Relaxed structures: In0.375Ga0.625Sb/In0.1875Al0.3125Ga0.5As0.125Sb0.875 on GaSb(001)

Each layer is strained to the substrate's lattice, and an alloy is one quasirandom cell.

Bulk In0.1875Al0.3125Ga0.5As0.125Sb0.875, strained in its (001) plane (5 Al, 2 As, 8 Ga, 3 In and 14 Sb atoms), relaxed in r2SCAN+rVV10:
32
Lattice="8.6394 0 0 0 8.6394 0 0 0 12.3683" pbc="T T T"
In 8.634 0.089 0.68
In 0.013 4.224 0.654
Al 4.313 4.317 0.75
Ga 4.326 0.002 0.758
Sb 2.242 0.015 2.332
Sb 6.398 0.01 2.347
Sb 2.222 4.305 2.366
Sb 6.425 4.317 2.38
Al 2.204 2.144 3.894
Al 6.437 2.132 3.925
Al 2.191 6.497 3.868
Ga 6.45 6.516 3.9
Sb 0.018 2.047 5.381
Sb 0.011 6.59 5.368
Sb 4.302 2.145 5.507
Sb 4.31 6.497 5.496
In 0.005 4.326 6.959
Ga 4.319 4.312 6.997
Ga 0.091 8.633 7.046
Ga 4.224 0.012 7.075
As 2.154 0.014 8.506
Sb 6.482 0.013 8.507
Sb 2.244 4.313 8.588
Sb 6.402 4.303 8.587
Ga 2.2 6.597 9.937
Al 2.098 2.038 10.014
Ga 6.431 6.502 10.022
Ga 6.528 2.132 10.094
As 0.014 2.137 11.39
Sb 0.016 6.494 11.404
Sb 4.309 2.125 11.58
Sb 4.298 6.516 11.58

A superlattice of the two layers (9 Al, 2 As, 25 Ga, 14 In and 46 Sb atoms), relaxed in r2SCAN:
96
Lattice="8.6394 0 0 0 8.6394 0 0 0 37.818" pbc="T T T"
Ga 4.324 4.372 0.794
Ga 8.635 4.374 0.758
Ga 4.327 8.58 0.786
In 8.63 8.61 0.824
Sb 2.154 4.416 2.292
Sb 6.486 4.413 2.301
Sb 2.272 8.545 2.411
Sb 6.365 8.547 2.428
In 2.207 2.201 3.974
In 6.434 2.203 3.985
Ga 2.195 6.439 3.977
Ga 6.446 6.437 3.984
Sb 0.002 6.471 5.455
Sb 0.004 2.146 5.629
Sb 4.319 6.375 5.574
Sb 4.318 2.267 5.761
In 0.002 4.359 7.272
Ga 4.32 4.372 7.296
In 0.002 8.579 7.28
In 4.321 8.592 7.283
Sb 2.252 4.339 8.913
Sb 6.39 4.339 8.913
Sb 2.159 8.63 9.025
Sb 6.483 8.63 9.025
Ga 2.191 2.199 10.485
Ga 6.452 2.199 10.486
Ga 2.188 6.448 10.483
Ga 6.455 6.449 10.486
Sb 0.003 6.388 11.946
Sb 0.003 2.274 11.981
Sb 4.32 6.475 12.024
Sb 4.321 2.16 12.068
Ga 4.321 4.346 13.565
Ga 0.004 4.357 13.597
In 0.007 8.629 13.584
Ga 4.32 8.607 13.566
Sb 2.185 4.397 15.106
Sb 6.461 4.399 15.099
Sb 2.272 8.563 15.196
Sb 6.376 8.56 15.182
Ga 6.428 6.455 16.747
In 2.234 2.19 16.797
In 6.416 2.185 16.776
Ga 2.222 6.452 16.757
Sb 0 6.467 18.187
Sb 8.635 2.162 18.402
Sb 4.33 6.442 18.386
Sb 4.337 2.187 18.606
In 8.619 4.38 20.032
Ga 4.327 8.578 19.964
In 8.636 8.568 20.008
Al 4.341 4.374 20.086
Sb 2.276 8.603 21.601
Sb 6.367 8.6 21.619
Sb 2.232 4.35 21.671
Sb 6.41 4.364 21.743
Al 2.205 2.133 23.127
Al 6.434 2.111 23.179
Al 2.214 6.503 23.201
Ga 6.416 6.538 23.254
Sb 0.022 2.036 24.627
Sb 0.01 6.597 24.66
Sb 4.295 2.138 24.759
Sb 4.3 6.5 24.84
In 0.004 4.312 26.223
Ga 0.095 0.002 26.315
Ga 4.316 4.288 26.285
Ga 4.218 0.033 26.361
As 2.147 0.026 27.772
Sb 6.485 0.021 27.77
Sb 2.237 4.307 27.865
Sb 6.404 4.296 27.863
Ga 2.196 6.61 29.196
Al 2.093 2.032 29.28
Ga 6.432 6.51 29.286
Ga 6.53 2.125 29.36
As 0.016 2.125 30.645
Sb 0.018 6.5 30.668
Sb 4.303 2.096 30.83
Sb 4.291 6.538 30.839
In 8.633 0.094 32.315
In 0.028 4.211 32.256
Al 4.296 4.307 32.31
Ga 4.322 0.007 32.43
Sb 6.402 4.293 33.907
Sb 2.218 0.032 33.998
Sb 6.417 0.022 34.005
Sb 2.242 4.282 33.952
Ga 6.457 6.449 35.44
Al 6.433 2.189 35.538
Al 2.175 6.462 35.451
Al 2.205 2.175 35.557
Sb 8.625 6.417 36.932
Sb 8.633 2.245 37.025
Sb 4.327 6.469 37.011
Sb 4.324 2.162 37.156
